Relaxed structures: amorphous SiO2/HfO2 with an oxide layer of 50% Ca and 50% Mo

Each slab has the added oxide between SiO2 below and HfO2 above. Learned potentials melted, quenched and relaxed it. DFT then relaxed only its middle, for up to 12 steps.

A slab (Ca4Hf24Mo4O112Si24), relaxed in r2SCAN:
168
Lattice="10.5 0 0 0 10.5 0 0 0 30" pbc="T T F"
O 3.967 4.629 5.248
O 3.258 1.998 5.484
O 1.226 3.705 5.54
O 4.621 7.228 5.581
Si 2.859 3.557 5.843
O 6.643 5.344 5.911
Si 5.016 5.669 5.995
O 6.356 9.007 6.246
O 9.648 1.973 6.312
O 9.304 4.615 6.291
O 8.404 7.239 6.349
O 3.869 9.921 6.3
Si 10.417 3.417 6.522
Si 4.815 8.59 6.515
O 8.76 9.915 6.473
Si 3.644 0.997 6.73
Si 8.084 5.656 6.676
Si 7.81 8.662 6.878
Si 8.967 0.831 7.261
O 5.014 1.647 7.319
O 2.965 3.715 7.455
O 4.716 5.544 7.573
O 7.546 1.38 7.819
O 2.458 1.23 7.872
O 0.539 3.223 8.041
O 4.599 8.04 8.045
O 2.336 6.853 8.229
O 8.011 5.58 8.305
Si 2.073 2.758 8.407
Si 6.07 1.26 8.466
Si 3.93 6.607 8.471
O 7.625 8.585 8.511
O 9.85 0.458 8.555
O 5.637 10.237 8.834
O 10.43 6.488 9.029
O 0.984 8.976 9.12
Si 1.235 7.377 9.314
Si 9.082 5.752 9.508
Si 6.565 9.146 9.613
O 5.765 2.205 9.747
Si 0.282 10.331 9.704
O 2.648 2.931 9.891
O 4.245 6.141 10.001
O 1.369 0.865 10.278
O 9.447 4.348 10.277
O 5.611 8.171 10.431
O 8.309 6.684 10.579
O 1.664 7.127 10.823
O 7.426 9.737 10.864
Si 2.53 1.709 10.981
O 9.879 10.268 11.062
O 7.123 3.7 11.218
Si 4.952 6.953 11.224
Si 5.829 2.752 11.278
O 3.753 0.75 11.356
Si 8.674 3.792 11.6
O 4.555 3.615 11.874
O 6.16 6.224 12.049
O 9.267 2.34 12.084
Si 7.771 6.4 12.071
Si 9.62 0.745 12.338
O 2.188 2.574 12.337
Si 2.263 6.852 12.304
O 3.811 7.422 12.268
O 6.113 1.6 12.361
O 2.456 5.223 12.436
Si 7.479 9.32 12.436
O 8.616 5.107 12.644
Si 3.169 3.824 12.712
O 8.162 7.83 12.826
Hf 4.803 0.319 13.037
O 6 9.281 13.045
O 8.466 10.405 13.155
O 0.412 0.643 13.296
O 1.335 7.468 13.406
O 2.972 0.149 13.978
O 3.337 3.721 14.364
Ca 10.055 8.026 14.433
Mo 1.464 0.604 14.856
O 5.324 0.909 14.961
O 0.697 5.054 15.114
O 0.924 2.184 15.437
O 7.824 4.235 15.396
O 6.239 6.662 15.582
O 0.685 9.76 15.613
Mo 2.298 4.655 15.66
O 3.09 6.174 15.875
O 8.804 7.024 16.088
Ca 9.865 3.591 16.276
Mo 7.378 5.59 16.398
Mo 4.589 0.388 16.512
O 2.833 0.75 16.514
O 4.829 9.174 16.828
O 2.068 4.018 17.291
Ca 4.609 6.934 17.332
O 9.108 9.504 17.412
O 6.052 5.043 17.621
O 5.445 1.101 17.831
O 8.695 5.329 17.867
Hf 9.083 7.661 18.015
O 9.64 2.491 18.17
Hf 9.432 0.542 18.593
O 7.32 7.763 18.912
O 3.803 5.498 19.137
O 0.354 7.634 19.074
O 3.9 2.936 19.229
O 3.68 8.07 19.154
O 7.174 3.15 19.296
Hf 5.461 4.203 19.427
Ca 5.581 9.652 19.38
O 0.522 0.039 19.468
Hf 9.062 3.974 19.531
O 0.38 4.838 19.533
Hf 1.958 9.192 19.567
Hf 2.26 4.253 19.665
O 3.238 0.134 19.84
O 7.932 0.341 19.787
O 8.795 5.725 20.624
O 5.774 5.782 20.647
Hf 3.938 6.879 20.78
Hf 3.857 1.697 20.864
Hf 7.172 1.806 20.904
Hf 0.196 6.631 20.879
Hf 7.352 7.163 20.89
O 5.567 0.625 20.987
O 2.155 5.8 21.017
O 8.924 2.949 21.24
O 2.248 3.024 21.226
O 5.503 3.133 21.29
O 9.124 8.115 21.302
O 5.556 8.228 21.269
O 1.972 8.306 21.28
O 0.301 1.819 22.957
O 3.806 1.819 22.962
O 7.303 1.821 22.96
O 0.304 7.068 22.957
O 3.805 7.069 22.96
O 7.299 7.07 22.962
O 0.305 4.344 23.152
O 3.807 4.346 23.153
O 7.3 4.347 23.154
O 0.304 9.596 23.152
O 3.806 9.596 23.153
O 7.302 9.598 23.152
Hf 2.056 3.23 23.44
Hf 5.553 3.229 23.444
Hf 9.053 3.23 23.442
Hf 2.054 8.482 23.439
Hf 5.554 8.479 23.443
Hf 9.053 8.482 23.441
Hf 0.305 0.569 24.541
Hf 3.806 0.565 24.544
Hf 7.304 0.567 24.544
Hf 0.305 5.816 24.541
Hf 3.806 5.816 24.544
Hf 7.303 5.815 24.546
O 2.05 1.862 24.914
O 5.558 1.86 24.92
O 9.056 1.86 24.916
O 2.051 7.11 24.91
O 5.554 7.109 24.918
O 9.056 7.107 24.911
O 2.057 4.668 24.967
O 5.552 4.666 24.975
O 9.053 4.666 24.968
O 2.057 9.92 24.965
O 5.555 9.917 24.971
O 9.053 9.918 24.967

A slab (Ca4Hf24Mo4O112Si24), relaxed in r2SCAN:
168
Lattice="10.5 0 0 0 10.5 0 0 0 30" pbc="T T F"
O 2.502 4.258 5.163
O 5.231 5.897 5.385
O 10.445 3.09 5.581
Si 3.899 4.96 5.812
O 7.493 2.953 6.007
O 7.966 6.501 6.042
O 4.702 3.563 6.14
Si 1.437 3.488 6.176
Si 9.06 3.06 6.522
Si 6.396 6.218 6.529
O 0.376 6.528 6.555
O 2.119 2.193 6.84
O 3.147 6.063 6.785
Si 6.14 3.351 6.889
Si 9.309 6.097 6.925
O 9.16 4.525 7.166
O 5.918 7.503 7.385
O 1.319 4.409 7.536
O 6.425 4.864 7.466
Si 1.668 5.991 7.475
O 9.197 1.808 7.555
O 5.834 2.175 7.959
O 5.696 10.062 8.123
O 3.481 0.656 8.205
Si 2.323 1.757 8.393
O 9.209 6.753 8.373
Si 6.169 8.598 8.544
Si 5.029 0.92 8.623
O 7.749 8.847 8.736
O 0.892 1.212 8.914
Si 9.854 1.72 9.038
O 1.892 6.64 8.955
O 2.926 2.88 9.371
Si 8.531 7.636 9.52
O 9.936 3.176 9.734
O 5.301 8.182 9.803
O 9.017 0.676 9.928
O 5.168 1.058 10.244
O 7.553 3.775 10.397
O 7.435 6.812 10.399
Si 2.145 6.398 10.564
O 9.363 8.578 10.573
Si 3.254 3.485 10.823
O 4.826 3.919 10.836
Si 9.127 4.028 10.85
O 2.376 4.829 10.961
O 9.54 5.561 11.034
Si 8.882 10.057 11.057
O 3.431 7.193 11.175
O 0.899 7.009 11.299
Si 4.73 8.107 11.278
Si 6.315 3.794 11.43
O 7.272 10.099 11.52
O 4.49 9.593 11.888
Mo 5.799 0.559 11.985
O 2.964 2.326 11.964
Si 7.186 6.578 11.995
O 6.324 2.337 12.204
O 9.357 3.345 12.3
O 5.872 7.529 12.335
O 6.644 5.079 12.376
Si 10.206 6.653 12.378
O 9.658 10.425 12.396
O 8.519 6.901 12.858
O 1.588 0.16 13.048
Si 2.127 1.706 13.241
O 0.243 5.416 13.328
O 0.167 8.121 13.254
Si 0.267 9.709 13.35
O 1.006 2.781 13.622
Si 10.277 3.863 13.55
O 5.607 0.42 13.683
O 3.159 1.595 14.504
Ca 5.286 8.762 14.713
O 7.473 9.345 14.842
O 9.497 3.812 14.92
O 10.331 10.096 14.906
O 3.486 5.523 15.214
O 5.995 4.167 15.42
Ca 7.956 5.364 15.409
O 5.888 6.766 15.388
Si 5.076 5.42 15.734
Mo 8.652 10.232 15.689
O 8.235 1.401 15.869
Mo 3.216 1.153 16.321
O 1.93 7.432 16.444
O 4.101 10.102 16.424
O 1.503 1.247 16.755
Ca 10.077 2.866 16.909
Mo 2.565 5.911 16.875
O 4.197 2.441 16.951
Ca 6.544 2.644 17.002
O 1.269 4.694 17.131
O 8.243 4.27 17.348
O 4.539 5.426 17.323
O 8.542 9.557 17.28
O 2.746 6.229 18.768
O 6.509 0.854 18.894
O 10.005 0.83 18.976
O 3.061 0.87 18.977
O 6.33 3.518 19.08
O 10.133 3.492 19.108
O 6.55 6.02 19.094
O 10 6.016 19.079
O 3.01 8.903 19.095
O 6.472 8.858 19.139
O 3.005 3.728 19.212
O 10.089 8.855 19.205
Hf 8.265 4.864 19.272
Hf 4.803 4.874 19.377
Hf 1.26 10.145 19.421
Hf 4.764 10.117 19.417
Hf 8.277 10.072 19.391
Hf 1.184 4.835 19.461
Hf 3.036 2.249 20.583
Hf 6.509 2.188 20.596
Hf 9.994 2.165 20.607
Hf 6.527 7.439 20.584
Hf 9.994 7.423 20.608
Hf 2.964 7.548 20.595
O 4.647 6.362 20.71
O 8.237 1.04 20.811
O 1.283 1.081 20.831
O 4.779 1.059 20.844
O 1.303 6.333 20.853
O 8.262 6.359 20.852
O 8.245 3.574 20.957
O 8.249 8.855 21.037
O 1.239 3.585 21.087
O 4.773 3.596 21.073
O 1.318 8.902 21.068
O 4.721 8.88 21.055
O 3.003 2.456 22.725
O 6.506 2.459 22.724
O 10.006 2.456 22.725
O 3.005 7.707 22.728
O 6.509 7.708 22.727
O 10.007 7.707 22.727
O 3.01 4.983 22.921
O 6.511 4.985 22.919
O 10.012 4.984 22.922
O 3.009 10.232 22.921
O 6.51 10.234 22.919
O 10.01 10.232 22.921
Hf 1.26 3.868 23.211
Hf 4.761 3.869 23.209
Hf 8.26 3.87 23.209
Hf 1.259 9.119 23.213
Hf 4.76 9.12 23.21
Hf 8.259 9.12 23.211
Hf 3.01 1.205 24.31
Hf 6.511 1.206 24.308
Hf 10.01 1.205 24.309
Hf 3.012 6.453 24.312
Hf 6.512 6.454 24.311
Hf 10.012 6.455 24.312
O 1.261 0.057 24.735
O 4.762 0.058 24.734
O 8.26 0.058 24.735
O 1.256 2.498 24.684
O 4.757 2.499 24.68
O 8.257 2.499 24.681
O 1.263 5.306 24.736
O 4.763 5.308 24.735
O 8.261 5.308 24.735
O 1.257 7.748 24.687
O 4.758 7.749 24.683
O 8.26 7.749 24.685

A slab (Ca4Hf24Mo4O112Si24), relaxed in r2SCAN:
168
Lattice="10.5 0 0 0 10.5 0 0 0 30" pbc="T T F"
O 4.016 4.548 5.491
O 1.372 5.433 5.61
O 9.2 5.596 5.563
O 5.059 8.904 5.572
O 6.581 5.103 5.697
O 3.246 7.139 5.67
O 7.426 7.683 5.736
O 7.062 10.428 5.809
O 5.934 2.507 5.854
O 2.529 9.743 5.949
O 8.515 2.015 5.958
O 0.161 3.307 6.131
Si 2.9 5.617 6.078
Si 7.759 6.128 6.145
Si 5.436 4.038 6.162
Si 3.629 8.592 6.242
Si 6.535 8.962 6.238
O 0.315 0.647 6.261
Si 0.003 4.905 6.284
Si 7.073 1.446 6.388
Si 9.963 1.967 6.66
Si 1.467 10.311 7.034
O 2.956 5.472 7.703
O 5.168 4.098 7.777
O 7.894 6.068 7.756
O 0.84 8.974 7.752
O 10.377 5.223 7.883
O 3.792 8.636 7.878
O 6.391 8.9 7.877
O 7.075 1.338 8.007
O 2.117 0.875 8.107
O 5.305 6.587 8.237
O 9.82 1.981 8.28
Si 4.356 5.309 8.502
O 4.625 1.343 8.586
Si 5.158 8.145 8.619
Si 9.157 5.873 8.736
O 9.646 7.386 9.219
Si 0.012 8.792 9.184
Si 3.206 0.997 9.29
Si 6.087 1.575 9.269
O 9.633 10.162 9.487
Si 9.883 1.301 9.75
O 6.457 3.074 9.835
O 8.663 4.835 9.87
O 4.025 5.09 10.07
O 5.418 8.185 10.171
O 3.282 10.181 10.202
O 3.13 2.314 10.275
O 1.149 8.621 10.321
O 6.133 0.619 10.588
O 0.683 1.515 10.611
Si 7.794 3.642 10.57
O 8.794 2.315 10.69
Si 2.415 9.177 11.142
Mo 3.483 3.772 11.288
O 3.324 7.902 11.605
Si 4.947 7.864 11.685
O 7.3 4.315 11.964
Si 6.287 0.062 12.115
O 2.015 4.039 12.134
O 5.496 6.419 12.212
Ca 0.146 2.669 12.344
O 7.872 10.32 12.339
O 5.474 9.198 12.415
O 2.026 10.031 12.45
O 4.651 3.486 12.452
O 10.325 5.337 12.592
O 7.979 6.734 12.646
Si 6.765 5.598 12.87
O 0.177 8.287 12.881
O 10.231 0.446 13.265
O 5.765 1.075 13.289
Mo 9.693 6.786 13.252
Si 0.864 9.722 13.526
Si 8.695 0.042 13.733
O 6.682 5.096 14.385
O 8.041 1.363 14.463
O 6.358 7.806 14.495
O 8.687 9.272 14.666
Si 6.426 1.251 14.779
O 9.69 6.521 14.953
O 3.249 6.563 14.967
O 1.22 9.586 15.023
O 5.869 2.491 15.631
O 6.205 10.425 15.714
O 1.76 4.461 15.88
Mo 6.495 8.565 15.978
Hf 6.456 4.272 16.246
Ca 10.186 8.613 16.219
Mo 2.872 5.729 16.38
O 4.538 4.845 16.646
O 8.344 3.739 16.676
Ca 10.217 5.098 16.703
O 7.959 7.845 16.796
O 5.044 7.946 16.758
O 1.304 6.923 16.86
Ca 4.452 2.478 18.314
O 2.647 1.109 18.432
O 6.49 3.604 18.381
O 3.171 6.367 18.366
O 10.046 1.33 18.473
O 2.66 3.791 18.527
O 6.505 6.374 18.515
O 9.838 6.482 18.543
O 10.072 8.98 18.476
Hf 8.443 2.722 18.576
O 10.176 3.854 18.584
O 6.474 8.998 18.637
O 2.994 8.848 18.669
Hf 1.314 7.641 18.831
Hf 4.771 7.678 18.901
Hf 1.23 2.384 19.033
Hf 8.157 7.626 18.954
O 7.89 1.011 19.603
O 4.797 0.881 19.868
Hf 6.397 4.971 20.039
Hf 9.982 10.331 19.987
Hf 2.967 10.366 20.011
Hf 3.038 4.994 20.069
Hf 9.983 5.165 20.148
O 1.297 6.216 20.224
Hf 6.404 10.307 20.151
O 4.742 6.228 20.323
O 8.282 3.677 20.39
O 8.166 6.206 20.417
O 1.172 0.968 20.479
O 4.703 3.723 20.491
O 1.143 8.966 20.495
O 8.302 9.008 20.526
O 1.207 3.713 20.624
O 4.72 8.919 20.573
O 2.968 4.853 22.195
O 6.47 4.854 22.195
O 9.969 4.853 22.194
O 2.967 10.105 22.207
O 6.47 10.104 22.205
O 9.967 10.105 22.21
O 2.969 2.325 22.394
O 6.466 2.326 22.395
O 9.967 2.326 22.396
O 2.968 7.579 22.399
O 6.467 7.578 22.398
O 9.968 7.578 22.4
Hf 1.218 3.439 22.676
Hf 4.717 3.439 22.678
Hf 8.216 3.44 22.677
Hf 1.218 8.693 22.692
Hf 4.719 8.691 22.689
Hf 8.218 8.692 22.69
Hf 2.968 0.856 23.789
Hf 6.467 0.854 23.788
Hf 9.966 0.858 23.79
Hf 2.967 6.101 23.781
Hf 6.467 6.101 23.781
Hf 9.967 6.1 23.781
O 1.218 2.001 24.206
O 4.716 1.999 24.209
O 8.215 2.001 24.207
O 1.217 4.805 24.151
O 4.719 4.805 24.152
O 8.22 4.806 24.151
O 1.218 7.245 24.21
O 4.716 7.245 24.211
O 8.215 7.246 24.21
O 1.219 10.059 24.166
O 4.722 10.057 24.163
O 8.216 10.059 24.166

A slab (Ca4Hf24Mo4O112Si24), relaxed in r2SCAN:
168
Lattice="10.5 0 0 0 10.5 0 0 0 30" pbc="T T F"
O 6.726 3.791 5.298
O 4.233 2.712 5.368
O 1.91 1.123 5.757
O 9.252 4.657 5.794
Si 5.255 3.833 5.983
O 4.84 5.424 5.962
O 0.233 6.815 6.111
O 0.331 9.541 6.133
Si 3.357 1.663 6.284
Si 7.985 3.82 6.326
O 4.16 0.255 6.512
O 8.288 2.269 6.644
O 8.543 8.26 6.586
Si 10.364 5.351 6.749
Si 10.164 8.204 6.746
Si 1.011 0.326 6.859
O 1.026 4.237 6.892
O 6.202 9.382 6.986
O 4.175 7.852 7.118
Si 4.406 6.244 7.327
Si 4.647 9.438 7.365
O 10.489 1.35 7.564
O 2.946 2.609 7.565
O 5.408 3.419 7.579
Si 7.622 9.087 7.639
O 7.623 4.59 7.716
O 3.037 5.492 7.718
Si 8.918 1.454 7.882
Si 2.288 4.052 7.893
O 8.337 10.475 7.976
O 1.908 10.267 8.083
O 9.9 5.67 8.281
O 10.433 8.205 8.36
O 5.475 5.844 8.536
Si 6.268 4.406 8.569
O 4.267 9.809 8.906
O 7.386 8.302 9.024
O 8.599 2.178 9.28
O 1.648 3.815 9.308
Si 10.288 6.881 9.287
Si 2.766 10.328 9.464
O 6.886 3.966 10.001
O 2.562 1.31 10.166
O 0.928 6.133 10.251
Si 8.346 3.277 10.405
O 9.167 7.204 10.431
O 9.711 4.173 10.519
Si 0.805 4.502 10.461
Si 7.763 7.987 10.556
O 2.184 9.248 10.559
O 6.592 7.107 11.281
O 3.786 4.956 11.483
O 7.928 9.316 11.493
Si 2.397 2.087 11.611
O 1.557 3.613 11.659
O 4.031 7.773 11.715
O 4.077 10.282 11.846
O 8.187 2.599 11.86
Si 3.034 9.037 11.957
O 4.019 2.293 12.117
Si 5.46 7.484 12.388
O 6.373 0.688 12.583
O 6.346 4.124 12.591
O 1.485 1.354 12.69
Si 4.749 0.909 12.771
Mo 4.624 4.609 12.907
Si 7.198 9.811 12.88
Si 7.763 3.518 13.164
O 6.039 8.71 13.288
O 2.248 9.026 13.351
O 5.131 6.309 13.476
O 8.97 4.426 13.57
Ca 0.32 10.191 13.615
Ca 0.477 3.497 13.707
O 8.328 9.767 14.051
O 3.718 3.885 14.205
O 4.401 0.774 14.309
O 9.653 1.679 14.317
O 7.152 2.666 14.451
O 1.365 5.284 15.181
Ca 3.661 9.485 15.515
Mo 8.5 1.932 15.617
Ca 4.973 2.285 15.824
O 1.302 2.693 15.817
O 6.187 5.004 15.849
O 7.107 0.717 15.992
O 7.596 7.511 15.976
O 10.301 8.754 16.034
Hf 8.322 9.428 16.161
O 8.925 3.421 16.499
Mo 1.729 4.218 16.48
O 9.432 0.659 16.706
Mo 6.543 6.335 16.834
O 5.04 7.461 16.812
O 3.53 4.129 16.897
O 3.729 0.744 16.953
O 2.368 8.456 17.204
Si 0.732 8.421 17.339
O 0.607 4.589 17.871
O 7.831 5.635 18.072
O 0.39 7.053 18.138
O 7.799 9.565 18.151
O 0.223 9.614 18.428
O 5.348 2.482 18.487
O 10.425 2.224 18.64
O 7.969 2.267 18.565
Hf 9.154 3.918 18.565
O 5.45 5.904 18.573
Hf 4 7.589 18.715
Hf 9.135 0.561 18.826
Hf 3.991 0.868 18.834
O 4.885 9.453 18.797
Hf 4.195 4.2 18.86
O 2.902 5.721 19.123
O 2.863 2.821 19.338
Hf 1.037 6.18 19.805
O 2.327 0.477 19.917
O 2.44 7.937 19.967
Hf 6.571 9.332 20.032
Hf 1.161 2.275 20.144
Hf 6.647 2.364 20.132
O 7.873 4.175 20.212
Hf 6.796 5.965 20.174
O 7.677 7.686 20.158
Hf 1.134 9.359 20.224
O 7.716 0.525 20.323
O 0.156 4.262 20.381
O 5.163 7.562 20.515
O 10.369 0.614 20.609
O 5.227 0.812 20.582
O 5.272 4.155 20.593
O 10.471 7.687 20.669
O 1.134 2.433 22.241
O 6.384 2.436 22.241
O 1.131 5.924 22.242
O 6.383 5.926 22.242
O 1.13 9.425 22.239
O 6.379 9.43 22.237
O 3.856 2.426 22.441
O 9.105 2.428 22.435
O 3.854 5.924 22.442
O 9.104 5.927 22.439
O 3.851 9.422 22.435
O 9.103 9.428 22.429
Hf 4.965 0.674 22.723
Hf 10.217 0.677 22.721
Hf 4.971 4.176 22.729
Hf 10.22 4.177 22.725
Hf 4.966 7.674 22.725
Hf 10.217 7.676 22.722
Hf 2.381 2.424 23.828
Hf 7.632 2.426 23.825
Hf 2.38 5.921 23.83
Hf 7.632 5.926 23.828
Hf 2.379 9.42 23.826
Hf 7.631 9.426 23.821
O 1.083 0.678 24.195
O 3.524 0.668 24.248
O 6.335 0.68 24.194
O 8.776 0.674 24.246
O 1.087 4.176 24.203
O 6.338 4.179 24.204
O 8.779 4.175 24.248
O 1.083 7.673 24.198
O 6.335 7.681 24.196
O 8.776 7.68 24.247
O 3.53 4.172 24.255
O 3.525 7.674 24.253

A slab (Ca4Hf24Mo4O112Si24), relaxed in r2SCAN:
168
Lattice="10.5 0 0 0 10.5 0 0 0 30" pbc="T T F"
O 2.177 1.953 5.03
O 4.917 3.121 5.293
O 10.025 1.533 5.449
O 7.594 2.522 5.545
O 1.139 9.95 5.55
O 7.888 10.375 5.677
Si 1.027 1.058 5.809
Si 3.613 2.255 5.803
O 4.228 0.771 5.977
Si 8.544 1.323 6.093
Si 6.32 3.353 6.129
O 6.665 4.953 6.137
O 7.317 7.693 6.075
O 0.892 7.412 6.289
O 9.104 5.886 6.41
O 3.289 8.769 6.428
O 0.946 4.78 6.631
Si 1.653 8.799 6.598
Si 7.544 6.204 6.717
Si 7.343 9.203 6.678
Si 0.102 6.146 6.939
Si 4.272 9.977 6.947
O 3.107 3.1 7.103
O 5.803 9.532 7.069
O 1.308 1.248 7.414
O 6.145 2.661 7.608
Si 2.081 4.221 7.639
O 8.712 1.345 7.738
O 3.034 5.487 7.994
O 8.376 9.32 7.958
O 1.35 9.315 8.139
O 3.615 0.023 8.332
O 7.179 6.339 8.296
Si 2.012 0.276 8.526
O 10.498 6.438 8.519
Si 8.544 0.18 8.862
O 5.096 4.436 8.89
O 1.395 3.776 9.042
Si 5.629 2.977 9.113
Si 4.008 5.539 9.274
O 4.724 6.986 9.251
O 4.504 1.961 9.639
Si 6.316 6.767 9.64
O 9.863 0.044 9.815
O 7.35 0.492 9.88
O 2.091 0.908 10.033
Si 10.435 6.802 10.084
O 6.74 2.925 10.338
O 6.88 8.114 10.387
Si 1.658 4.411 10.521
O 3.19 4.967 10.578
O 0.511 8.265 10.558
Si 3.567 1.227 10.723
O 8.959 6.672 10.677
O 6.315 5.657 10.752
O 0.798 5.718 10.878
Si 7.27 1.568 11.08
Si 10.188 9.553 11.092
O 4.165 10.389 11.409
O 1.084 3.264 11.502
Si 7.961 7.667 11.538
O 8.659 2.083 11.773
O 8.833 9.046 11.813
O 3.448 2.293 11.954
O 6.35 0.995 12.249
O 0.472 10.486 12.164
Hf 0.025 1.892 12.289
Ca 7.064 4.625 12.34
Si 5.158 10.455 12.724
O 7.633 6.91 12.899
O 5.609 9.107 13.33
Si 4.062 2.432 13.463
O 5.3 3.433 13.575
O 4.367 0.862 13.901
O 1.382 5.083 13.914
O 0.263 2.562 14.165
O 2.837 2.835 14.447
Ca 1.11 7.156 14.37
Si 1.485 3.698 14.595
O 7.576 4.242 14.594
Ca 6.517 7.739 14.645
O 5.223 5.784 14.737
O 10.019 8.616 15.053
Mo 6.038 4.388 15.371
O 2.504 8.21 15.704
O 8.788 0.714 15.802
O 0.827 0.315 16.113
Ca 3.033 10.422 16.122
Hf 10.374 1.944 16.236
O 5.225 2.916 16.211
O 1.13 3.608 16.215
Mo 9.41 9.59 16.341
O 0.049 6.106 16.378
O 5.16 8.127 16.546
O 7.777 8.802 16.586
O 8.812 3.365 16.901
O 2.835 5.454 16.949
O 6.573 5.189 16.968
Hf 3.352 7.486 17.247
Mo 1.087 5.319 17.493
O 10.033 9.51 18.023
O 5.976 0.124 18.081
O 3.312 1.314 18.054
Hf 5.011 2.287 18.075
Hf 6.287 8.631 18.051
O 10.094 1.668 18.31
O 3.194 9.223 18.25
O 7.095 2.223 18.492
Mo 8.738 3.015 18.602
O 0.238 4.24 18.615
O 1.532 6.822 18.608
O 4.967 6.959 18.831
O 7.675 7.233 18.862
O 5.052 3.997 19.045
Hf 6.385 5.409 18.961
O 8.206 4.46 19.504
Hf 3.241 0.126 19.757
Hf 10.078 0.138 19.911
Hf 6.759 0.518 19.977
O 8.171 9.574 20.085
O 1.436 0.908 20.207
O 4.887 1.465 20.179
O 5.596 9.207 20.165
O 8.583 1.67 20.267
Hf 1.401 7.274 20.593
Hf 8.605 7.543 20.601
O 10.425 8.682 20.572
Hf 4.605 7.551 20.757
O 2.908 8.691 20.765
O 3.111 6.055 20.901
O 10.108 6.139 20.856
O 6.546 6.2 20.927
O 3.105 3.31 21.763
O 6.642 3.341 21.77
O 10.18 3.311 21.788
O 10.1 0.738 21.995
O 3.213 0.781 21.998
O 6.67 0.832 22.015
Hf 1.411 2.256 22.163
Hf 4.848 2.351 22.195
Hf 8.41 2.394 22.278
O 1.366 6.786 22.607
O 4.868 6.785 22.601
O 8.381 6.782 22.606
Hf 6.643 5.249 22.803
Hf 10.138 5.248 22.805
Hf 3.138 5.251 22.804
O 1.387 4.263 23.302
O 4.888 4.265 23.301
O 8.387 4.259 23.311
O 1.371 9.356 23.283
O 4.877 9.358 23.272
O 8.371 9.352 23.286
Hf 3.118 10.457 23.821
Hf 6.62 10.457 23.832
Hf 10.117 10.455 23.831
O 1.377 1.293 23.986
O 4.875 1.292 23.988
O 8.378 1.289 24.004
Hf 1.374 7.688 24.412
Hf 4.875 7.693 24.407
Hf 8.377 7.685 24.414
O 3.127 6.438 24.544
O 6.628 6.44 24.541
O 10.128 6.434 24.55
O 3.13 8.879 25.124
O 6.617 8.878 25.132
O 10.123 8.875 25.132
